Relaxed crystal structures

SmBiTe (P4/nmm), relaxed in r2SCAN+rVV10:
{"group": "P4/nmm", "origin": 2, "cell": {"a": 4.39, "c": 9.464}, "sites": [["Sm", "2c", 0.25, 0.25, 0.2837], ["Bi", "2a", 0.75, 0.25, 0], ["Te", "2c", 0.25, 0.25, 0.6252]]}

SmSbSe (P4/nmm), relaxed in r2SCAN+rVV10:
{"group": "P4/nmm", "origin": 2, "cell": {"a": 4.165, "c": 8.988}, "sites": [["Sm", "2c", 0.25, 0.25, 0.2958], ["Sb", "2a", 0.75, 0.25, 0], ["Se", "2c", 0.25, 0.25, 0.6266]]}

SmBiS (P4/nmm), relaxed in r2SCAN+rVV10:
{"group": "P4/nmm", "origin": 2, "cell": {"a": 3.979, "c": 10.68}, "sites": [["Sm", "2c", 0.25, 0.25, 0.3702], ["Bi", "2c", 0.25, 0.25, 0.0614], ["S", "2c", 0.25, 0.25, 0.6354]]}

SmBiPo (P4/nmm), relaxed in r2SCAN+rVV10:
{"group": "P4/nmm", "origin": 2, "cell": {"a": 4.446, "c": 9.563}, "sites": [["Sm", "2c", 0.25, 0.25, 0.2738], ["Bi", "2a", 0.75, 0.25, 0], ["Po", "2c", 0.25, 0.25, 0.625]]}

SmBiPo (P4/nmm), relaxed in r2SCAN+rVV10:
{"group": "P4/nmm", "origin": 2, "cell": {"a": 4.438, "c": 20.304}, "sites": [["Sm", "2c", 0.25, 0.25, 0.2216], ["Sm", "2c", 0.25, 0.25, 0.5669], ["Bi", "4f", 0.75, 0.25, 0.0917], ["Po", "2c", 0.25, 0.25, 0.4067], ["Po", "2c", 0.25, 0.25, 0.7271]]}

SmBiPo (Pnma), relaxed in r2SCAN+rVV10:
{"group": "Pnma", "cell": {"a": 8.084, "b": 4.392, "c": 10.688}, "sites": [["Sm", "4c", 0.2729, 0.25, 0.1591], ["Bi", "4c", 0.8837, 0.25, 0.0441], ["Po", "4c", 0.9229, 0.25, 0.6536]]}

SmBiO (P4/nmm), relaxed in r2SCAN:
{"group": "P4/nmm", "origin": 2, "cell": {"a": 4.263, "c": 7.525}, "sites": [["Sm", "2c", 0.25, 0.25, 0.1315], ["Bi", "2c", 0.25, 0.25, 0.5659], ["O", "2a", 0.75, 0.25, 0]]}

SmBiPo (P4/nmm), relaxed in r2SCAN+rVV10:
{"group": "P4/nmm", "origin": 2, "cell": {"a": 4.523, "c": 9.304}, "sites": [["Sm", "2c", 0.25, 0.25, 0.2799], ["Po", "2a", 0.75, 0.25, 0], ["Bi", "2c", 0.25, 0.25, 0.6317]]}
